Relaxed surfaces of Hf4PdCu (Cmmm)

Miller indices refer to the conventional cell with roughly a = 4.5 Å, b = 11.2 Å, c = 4.5 Å. A slab's termination, or an adsorbate's site, needn't be the most stable one. Unless it was free, the lattice is the bulk crystal's, which may come from another functional.

A (131) slab (3 Cu, 12 Hf and 3 Pd atoms), relaxed in RPBE:
18
Lattice="6.445 0 0 1.6113 7.4927 0 0 0 20.0544" pbc="T T F"
Hf 1.607 0.416 7.55
Hf 4.839 0.42 7.554
Hf 3.239 3.08 7.678
Hf 6.43 3.08 7.679
Cu 1.613 5.51 7.711
Pd 4.832 5.507 7.734
Pd 1.611 3.335 10.027
Cu 4.834 3.335 10.027
Hf 3.228 5.767 9.983
Hf 6.438 5.758 9.985
Hf 3.229 0.912 10.07
Hf 6.439 0.902 10.072
Cu 1.609 1.159 12.343
Pd 4.835 1.163 12.321
Hf 3.238 3.59 12.375
Hf 6.428 3.59 12.376
Hf 4.829 6.249 12.501
Hf 1.615 6.253 12.505

A (131) slab with H added as an adsorbate (3 Cu, 1 H, 12 Hf and 3 Pd atoms), relaxed in RPBE with the first 12 atoms held:
19
Lattice="6.445 0 0 1.6113 7.4927 0 0 0 20.0544" pbc="T T F"
Hf 1.607 0.416 6.3
Hf 4.839 0.42 6.304
Hf 3.239 3.08 6.428
Hf 6.43 3.08 6.429
Cu 1.613 5.51 6.461
Pd 4.832 5.507 6.484
Hf 3.228 5.767 8.733
Hf 6.438 5.758 8.735
Hf 3.229 0.912 8.82
Hf 6.439 0.902 8.822
Pd 1.611 3.335 8.777
Cu 4.834 3.335 8.777
Pd 4.828 1.171 11.05
Cu 1.634 1.212 11.101
Hf 6.435 3.6 11.061
Hf 3.242 3.674 11.197
Hf 1.64 6.278 11.278
Hf 4.822 6.27 11.273
H 3.231 5.394 12.405

A (131) slab with H added as an adsorbate (3 Cu, 1 H, 12 Hf and 3 Pd atoms), relaxed in RPBE with the first 12 atoms held:
19
Lattice="6.445 0 0 1.6113 7.4927 0 0 0 20.0544" pbc="T T F"
Hf 1.607 0.416 6.3
Hf 4.839 0.42 6.304
Hf 3.239 3.08 6.428
Hf 6.43 3.08 6.429
Cu 1.613 5.51 6.461
Pd 4.832 5.507 6.484
Hf 3.228 5.767 8.733
Hf 6.438 5.758 8.735
Hf 3.229 0.912 8.82
Hf 6.439 0.902 8.822
Pd 1.611 3.335 8.777
Cu 4.834 3.335 8.777
Pd 4.829 1.158 11.043
Cu 1.616 1.122 11.107
Hf 3.242 3.569 11.112
Hf 6.431 3.557 11.123
Hf 4.832 6.217 11.248
Hf 1.613 6.254 11.261
H 1.613 4.359 12.193
